Relaxed structures from a DFT study of an O vacancy holding one H in amorphous In-Ga-Zn oxide (In:Ga:Zn = 1:1:2)

They can include metastable forms and reference structures, such as a clean host or a free molecule. Learned potentials proposed many of the starting structures, and made any amorphous part.

A periodic cell (Ga18HIn18O89Zn36, charge +1), relaxed in r2SCAN:
162
Lattice="12.7258 0 0 0 12.7258 0 0 0 12.7258" pbc="T T T"
In 6.536 5.865 0.014
In 3.441 2.17 0.069
O 4.35 4.016 0.233
Zn 10.765 7.159 0.188
Ga 0.63 8.842 0.244
O 12.407 1.041 0.355
O 9.75 2.414 0.496
O 9.943 12.201 0.536
Zn 0.738 5.524 0.552
O 7.573 7.668 0.596
O 2.293 8.465 0.807
O 12.281 10.277 0.776
O 12.581 7.283 0.937
In 0.851 12.124 1.098
Zn 8.309 11.444 1.241
Ga 8.111 3.008 1.307
O 12.24 4.239 1.272
O 2.177 1.206 1.397
Zn 3.519 9.742 1.53
O 2.517 5.474 1.593
O 9.447 9.746 1.564
Zn 10.804 1.036 1.667
Zn 0.526 2.533 1.733
O 5.547 9.86 1.766
O 5.569 5.896 1.942
Ga 8.779 8.051 1.982
Ga 4.196 4.665 2.104
O 10.247 6.878 2.143
Zn 10.716 4.888 2.389
Zn 2.401 7.248 2.362
O 2.376 11.098 2.376
Zn 6.163 1.775 2.523
O 4.496 2.837 2.648
O 5.076 0.154 2.731
O 9.018 3.985 2.66
In 11.064 10.529 2.67
Zn 3.187 0.159 2.786
In 5.744 7.794 2.787
H 8.648 1.102 2.898
Zn 12.104 7.404 2.853
O 12.501 12.04 2.942
O 11.869 1.971 3.012
O 7.542 11.634 2.981
Ga 5.769 11.219 3.069
O 3.765 8.34 3.153
O 9.474 0.74 3.266
O 7.694 8.051 3.431
O 1.606 2.868 3.538
O 12.175 9.096 3.701
O 1.089 6.859 3.869
O 3.521 4.848 4.036
Ga 3.389 2.958 4.109
Zn 0.449 1.152 4.247
Ga 8.131 3.731 4.232
In 1.141 4.791 4.155
O 11.676 4.83 4.157
In 1.118 10.786 4.152
Ga 8.819 11.996 4.225
Zn 10.999 2.87 4.444
O 2.136 0.07 4.531
O 9.868 10.555 4.47
O 7.117 5.133 4.73
O 5.284 10.514 4.666
O 6.912 2.421 4.947
O 5.571 7.445 5.047
In 4.027 8.89 5.225
In 7.698 7.015 5.269
O 9.374 3.038 5.439
Zn 4.401 5.918 5.41
O 1.998 9.345 5.403
Zn 11.017 5.911 5.58
Ga 1.37 7.577 5.645
O 9.771 7.346 5.683
In 11.219 9.223 5.652
O 12.415 10.967 5.659
O 12.213 2.006 5.836
O 3.453 2.29 5.791
O 8.496 12.643 5.917
Ga 3.001 0.514 6.124
Zn 6.351 3.921 6.207
O 1.393 4.629 6.197
Ga 8.122 1.732 6.27
O 12.396 7.415 6.345
O 2.998 7.09 6.402
Zn 5.714 11.116 6.433
O 4.61 12.61 6.82
O 4.845 4.785 6.925
Zn 0.009 3.542 7.003
Zn 11.095 1.205 7.068
O 4.479 9.644 7.218
In 3.008 3.759 7.327
O 11.066 4.712 7.271
In 9.098 11.182 7.288
Zn 0.225 11.613 7.32
O 1.786 0.083 7.406
O 7.524 7.335 7.382
O 7.797 4.505 7.452
O 10.208 9.503 7.491
O 7.11 10.395 7.594
O 6.946 1.548 7.748
Zn 9.348 7.797 7.677
Zn 6.127 8.62 7.73
O 9.485 2.002 7.802
Ga 9.472 3.896 7.889
O 11.086 12.237 7.887
Zn 11.98 6.402 8.041
Ga 5.337 0.83 8.228
Zn 3.435 6.677 8.324
In 2.829 10.091 8.327
O 1.229 2.911 8.414
O 0.808 10.196 8.531
O 4.025 2.045 8.629
In 6.698 5.721 8.794
O 5.284 7.273 8.893
O 3.159 4.909 9.139
In 2.153 1.115 9.245
Zn 8.253 1.181 9.176
O 0.641 6.06 9.17
O 10.465 7.136 9.183
O 8.753 11.944 9.277
O 2.925 8.315 9.567
Zn 7.059 10.869 9.556
O 9.305 4.136 9.749
O 2.971 11.726 9.723
Ga 10.592 12.169 9.668
O 5.875 12.448 9.68
Zn 4.312 3.547 10.021
O 6.057 4.23 10.125
In 1.244 4.265 10.113
O 0.426 0.312 10.155
Zn 11.199 8.701 10.205
Ga 9.631 5.85 10.355
Zn 1.387 7.335 10.37
O 7.888 6.492 10.531
In 0.697 10.924 10.474
O 10.525 0.982 10.632
O 11.259 10.726 10.558
In 4.752 8.356 10.664
O 6.723 9.384 10.772
O 2.678 2.622 10.898
Zn 7.692 3.547 10.855
O 7.629 1.538 11.047
O 12.401 3.247 11.144
O 0.321 8.793 11.117
Ga 12.237 1.446 11.273
Ga 6.25 0.323 11.41
Zn 8.135 8.221 11.459
Ga 3.536 11.639 11.47
O 1.674 5.765 11.616
O 10.019 8.595 11.785
O 10.571 5.601 11.874
O 4.33 10.059 11.923
O 4.878 6.818 11.988
O 4.5 0.442 12.063
Zn 9.23 0.888 12.078
O 1.838 11.364 12.169
Zn 11.002 3.8 12.407
Zn 3.411 5.67 12.364
O 7.13 11.805 12.442
Zn 10.54 10.43 12.469
Zn 6.141 10.156 12.628
O 7.704 4.215 12.684

A periodic cell (Ga18HIn18O89Zn36, charge +1), relaxed in HSE06:
162
Lattice="12.7258 0 0 0 12.7258 0 0 0 12.7258" pbc="T T T"
In 3.424 2.153 0.036
In 6.541 5.873 0.091
Zn 10.766 7.153 0.183
Ga 0.637 8.842 0.24
O 4.338 3.974 0.268
O 12.412 1.027 0.353
O 9.755 2.426 0.492
O 9.932 12.201 0.52
Zn 0.753 5.53 0.551
O 7.6 7.649 0.592
O 2.287 8.479 0.831
O 12.286 10.271 0.763
O 12.586 7.285 0.925
In 0.851 12.12 1.095
Zn 8.307 11.46 1.247
Ga 8.122 3.009 1.31
O 12.244 4.245 1.269
O 2.178 1.219 1.386
O 2.533 5.481 1.577
Zn 3.499 9.735 1.6
O 9.443 9.746 1.563
Zn 10.807 1.032 1.664
Zn 0.517 2.532 1.739
O 5.529 9.855 1.778
O 5.54 5.908 1.968
Ga 8.779 8.056 1.985
Ga 4.183 4.649 2.116
O 10.246 6.885 2.133
Zn 10.714 4.894 2.391
Zn 2.402 7.239 2.368
O 2.358 11.115 2.385
Zn 6.149 1.767 2.551
O 5.066 0.139 2.744
O 4.506 2.851 2.71
O 9.017 3.985 2.668
In 11.066 10.512 2.651
Zn 3.177 0.17 2.784
Zn 12.104 7.411 2.838
In 5.732 7.794 2.828
H 8.65 1.114 2.898
O 12.486 12.015 2.915
O 11.874 1.958 3.021
O 7.537 11.628 2.993
Ga 5.769 11.213 3.078
O 9.468 0.731 3.249
O 3.765 8.327 3.172
O 7.684 8.034 3.425
O 1.6 2.889 3.548
O 12.159 9.092 3.696
O 1.077 6.848 3.862
O 3.483 4.866 4.033
Ga 3.375 2.983 4.135
In 1.097 10.812 4.149
Ga 8.13 3.727 4.237
In 1.122 4.795 4.178
O 11.67 4.831 4.158
Ga 8.829 11.995 4.218
Zn 0.467 1.199 4.276
Zn 11 2.871 4.447
O 9.88 10.561 4.436
O 2.124 0.079 4.537
O 7.141 5.14 4.74
O 5.284 10.497 4.669
O 6.912 2.432 4.959
O 5.567 7.456 5.059
In 4.015 8.896 5.235
In 7.701 7.018 5.268
O 1.995 9.35 5.34
O 9.367 3.022 5.433
Zn 4.37 5.936 5.403
Zn 11.01 5.908 5.589
Ga 1.357 7.605 5.618
In 11.203 9.234 5.629
O 9.767 7.346 5.665
O 12.423 10.948 5.666
O 3.418 2.29 5.8
O 12.197 2.014 5.853
O 8.526 12.645 5.912
Ga 2.986 0.516 6.133
Zn 6.355 3.952 6.217
O 1.38 4.626 6.203
Ga 8.114 1.729 6.267
O 12.394 7.428 6.334
O 2.978 7.116 6.391
Zn 5.687 11.112 6.436
O 4.593 12.61 6.822
O 4.8 4.771 6.881
Zn 0 3.541 7.017
Zn 11.063 1.193 7.062
O 4.461 9.636 7.223
In 2.987 3.757 7.322
O 11.055 4.716 7.274
In 9.075 11.191 7.298
Zn 0.233 11.594 7.33
O 1.763 0.109 7.407
O 7.535 7.345 7.365
O 10.18 9.522 7.441
O 7.799 4.517 7.464
O 7.095 10.408 7.601
O 6.939 1.519 7.735
Zn 9.363 7.802 7.66
Zn 6.132 8.619 7.715
O 9.467 2.008 7.802
Ga 9.467 3.895 7.894
O 11.088 12.232 7.889
Zn 12.006 6.411 8.028
Ga 5.329 0.823 8.227
Zn 3.468 6.67 8.305
O 1.231 2.917 8.422
In 2.859 10.072 8.389
O 4.02 2.034 8.621
O 0.846 10.2 8.552
In 6.745 5.743 8.817
O 5.31 7.268 8.889
O 3.151 4.908 9.117
In 2.15 1.122 9.235
Zn 8.231 1.169 9.172
O 0.615 6.044 9.207
O 10.487 7.15 9.166
O 8.758 11.938 9.279
O 2.958 8.287 9.578
Zn 7.05 10.868 9.566
O 9.311 4.142 9.747
O 2.989 11.734 9.717
Ga 10.595 12.163 9.663
O 5.888 12.462 9.685
Zn 4.323 3.553 9.972
O 6.073 4.223 10.079
In 1.253 4.26 10.114
O 0.453 0.31 10.168
Zn 11.223 8.693 10.222
Ga 9.666 5.855 10.331
Zn 1.408 7.318 10.376
O 7.935 6.507 10.487
O 11.273 10.728 10.549
In 0.696 10.931 10.48
O 10.547 0.97 10.627
In 4.782 8.324 10.669
O 6.729 9.373 10.778
O 2.688 2.622 10.881
Zn 7.684 3.564 10.867
O 7.627 1.541 11.049
O 12.425 3.23 11.146
O 0.346 8.792 11.115
Ga 12.25 1.435 11.274
Ga 6.252 0.326 11.419
Zn 8.145 8.209 11.455
Ga 3.535 11.632 11.464
O 1.701 5.744 11.614
O 10.029 8.598 11.783
O 10.579 5.602 11.86
O 4.332 10.047 11.867
O 4.912 6.777 11.971
O 4.497 0.437 12.056
Zn 9.246 0.907 12.067
O 1.839 11.372 12.164
Zn 11.028 3.805 12.395
Zn 3.434 5.643 12.374
Zn 10.545 10.434 12.463
O 7.105 11.804 12.457
Zn 6.106 10.166 12.629
O 7.676 4.219 12.7
